Relaxed surfaces of Sr5NiZn2Pd2 (Cmcm)

Miller indices refer to the conventional cell with roughly a = 4.5 Å, b = 11.6 Å, c = 21.9 Å. A slab's termination, or an adsorbate's site, needn't be the most stable one. Unless it was free, the lattice is the bulk crystal's, which may come from another functional.

A (010) slab (4 Ni, 8 Pd, 20 Sr and 8 Zn atoms), relaxed in RPBE:
40
Lattice="4.5343 0 0 0 22.6653 0 0 0 24.8082" pbc="T T F"
Sr 0 5.666 7.652
Sr 0 0.873 7.801
Sr 0 10.46 7.801
Sr 0 14.827 7.752
Sr 0 19.171 7.752
Zn 2.267 3.416 8.655
Zn 2.267 7.917 8.655
Pd 2.267 12.631 8.785
Pd 2.267 21.367 8.785
Ni 2.267 16.999 9.028
Ni 2.267 5.666 9.706
Pd 2.267 1.219 10.076
Pd 2.267 10.114 10.076
Zn 2.267 14.818 10.145
Zn 2.267 19.18 10.145
Sr 0 3.415 10.987
Sr 0 7.918 10.987
Sr 0 12.396 11.087
Sr 0 16.999 11.147
Sr 0 21.602 11.087
Sr 2.267 1.063 13.721
Sr 2.267 5.666 13.661
Sr 2.267 10.27 13.721
Sr 2.267 14.747 13.822
Sr 2.267 19.251 13.822
Zn 0 3.485 14.663
Zn 0 7.848 14.663
Pd 0 12.551 14.732
Pd 0 21.447 14.732
Ni 0 16.999 15.102
Ni 0 5.666 15.78
Pd 0 1.298 16.023
Pd 0 10.034 16.023
Zn 0 14.748 16.154
Zn 0 19.25 16.154
Sr 2.267 12.206 17.007
Sr 2.267 21.792 17.007
Sr 2.267 3.494 17.056
Sr 2.267 7.839 17.056
Sr 2.267 16.999 17.156

A (010) slab with H added as an adsorbate (1 H, 8 Ni, 16 Pd, 40 Sr and 16 Zn atoms), relaxed in RPBE with the first 44 atoms held:
81
Lattice="9.0686 0 0 0 22.6653 0 0 0 24.8082" pbc="T T F"
Sr 0 5.666 6.402
Sr 4.534 5.666 6.402
Sr 0 14.827 6.502
Sr 4.534 14.827 6.502
Sr 0 19.171 6.502
Sr 4.534 19.171 6.502
Sr 0 0.873 6.551
Sr 4.534 0.873 6.551
Sr 0 10.46 6.551
Sr 4.534 10.46 6.551
Zn 2.267 3.416 7.405
Zn 6.801 3.416 7.405
Zn 2.267 7.917 7.405
Zn 6.801 7.917 7.405
Pd 2.267 12.631 7.535
Pd 6.801 12.631 7.535
Pd 2.267 21.367 7.535
Pd 6.801 21.367 7.535
Ni 2.267 16.999 7.778
Ni 6.801 16.999 7.778
Ni 2.267 5.666 8.456
Ni 6.801 5.666 8.456
Pd 2.267 1.219 8.826
Pd 6.801 1.219 8.826
Pd 2.267 10.114 8.826
Pd 6.801 10.114 8.826
Zn 2.267 14.818 8.895
Zn 6.801 14.818 8.895
Zn 2.267 19.18 8.895
Zn 6.801 19.18 8.895
Sr 0 3.415 9.737
Sr 4.534 3.415 9.737
Sr 0 7.918 9.737
Sr 4.534 7.918 9.737
Sr 0 12.396 9.837
Sr 4.534 12.396 9.837
Sr 0 21.602 9.837
Sr 4.534 21.602 9.837
Sr 0 16.999 9.897
Sr 4.534 16.999 9.897
Sr 2.267 14.747 12.572
Sr 6.801 14.747 12.572
Sr 2.267 19.251 12.572
Sr 6.801 19.251 12.572
Sr 2.264 5.666 12.392
Sr 6.794 5.666 12.396
Sr 2.26 1.085 12.473
Sr 6.81 1.086 12.477
Sr 2.26 10.248 12.473
Sr 6.81 10.247 12.477
Zn 0.004 3.549 13.425
Zn 4.535 3.488 13.431
Zn 0.004 7.783 13.425
Zn 4.535 7.845 13.431
Pd 0 12.538 13.486
Pd 4.537 12.546 13.491
Pd 0 21.46 13.486
Pd 4.537 21.452 13.491
Ni 0.001 16.999 13.848
Ni 4.536 16.999 13.854
Ni 4.496 5.666 14.541
Pd 0.004 1.338 14.761
Pd 4.53 1.302 14.775
Ni 8.964 5.666 14.787
Pd 0.004 9.994 14.761
Pd 4.53 10.031 14.775
Zn 0 14.741 14.903
Zn 4.535 14.742 14.908
Zn 0 19.257 14.903
Zn 4.535 19.256 14.908
Sr 2.244 3.503 15.815
Sr 6.825 3.544 15.835
Sr 2.244 7.829 15.815
Sr 6.825 7.788 15.835
Sr 2.258 12.186 15.754
Sr 6.811 12.181 15.757
Sr 2.258 21.812 15.754
Sr 6.811 21.817 15.757
Sr 2.267 16.999 15.912
Sr 6.804 16.999 15.913
H 8.408 5.666 16.31

A (010) slab with H added as an adsorbate (1 H, 8 Ni, 16 Pd, 40 Sr and 16 Zn atoms), relaxed in RPBE with the first 44 atoms held:
81
Lattice="9.0686 0 0 0 22.6653 0 0 0 24.8082" pbc="T T F"
Sr 0 5.666 6.402
Sr 4.534 5.666 6.402
Sr 0 14.827 6.502
Sr 4.534 14.827 6.502
Sr 0 19.171 6.502
Sr 4.534 19.171 6.502
Sr 0 0.873 6.551
Sr 4.534 0.873 6.551
Sr 0 10.46 6.551
Sr 4.534 10.46 6.551
Zn 2.267 3.416 7.405
Zn 6.801 3.416 7.405
Zn 2.267 7.917 7.405
Zn 6.801 7.917 7.405
Pd 2.267 12.631 7.535
Pd 6.801 12.631 7.535
Pd 2.267 21.367 7.535
Pd 6.801 21.367 7.535
Ni 2.267 16.999 7.778
Ni 6.801 16.999 7.778
Ni 2.267 5.666 8.456
Ni 6.801 5.666 8.456
Pd 2.267 1.219 8.826
Pd 6.801 1.219 8.826
Pd 2.267 10.114 8.826
Pd 6.801 10.114 8.826
Zn 2.267 14.818 8.895
Zn 6.801 14.818 8.895
Zn 2.267 19.18 8.895
Zn 6.801 19.18 8.895
Sr 0 3.415 9.737
Sr 4.534 3.415 9.737
Sr 0 7.918 9.737
Sr 4.534 7.918 9.737
Sr 0 12.396 9.837
Sr 4.534 12.396 9.837
Sr 0 21.602 9.837
Sr 4.534 21.602 9.837
Sr 0 16.999 9.897
Sr 4.534 16.999 9.897
Sr 2.267 14.747 12.572
Sr 6.801 14.747 12.572
Sr 2.267 19.251 12.572
Sr 6.801 19.251 12.572
Sr 2.262 5.687 12.407
Sr 6.806 5.687 12.407
Sr 2.265 1.077 12.472
Sr 6.803 1.077 12.472
Sr 2.262 10.27 12.476
Sr 6.807 10.27 12.476
Zn 0 3.507 13.409
Zn 4.534 3.5 13.418
Zn 0 7.911 13.406
Zn 4.534 7.866 13.444
Pd 0 12.556 13.403
Pd 4.534 12.544 13.51
Pd 0 21.449 13.486
Pd 4.534 21.452 13.493
Ni 0 17.004 13.844
Ni 4.534 16.995 13.866
Ni 0 5.711 14.514
Ni 4.534 5.68 14.548
Pd 0 1.315 14.767
Pd 4.534 1.311 14.768
Pd 4.534 10.043 14.801
Zn 0 14.745 14.889
Zn 4.534 14.733 14.916
Zn 0 19.256 14.91
Zn 4.534 19.253 14.914
Pd 0 10.002 14.985
Sr 2.256 3.506 15.81
Sr 6.812 3.506 15.81
Sr 2.25 7.846 15.834
Sr 6.818 7.846 15.834
Sr 2.191 12.189 15.778
Sr 6.878 12.189 15.778
Sr 2.262 21.805 15.753
Sr 6.807 21.805 15.753
Sr 2.262 16.995 15.917
Sr 6.807 16.995 15.917
H 0 10.759 16.546
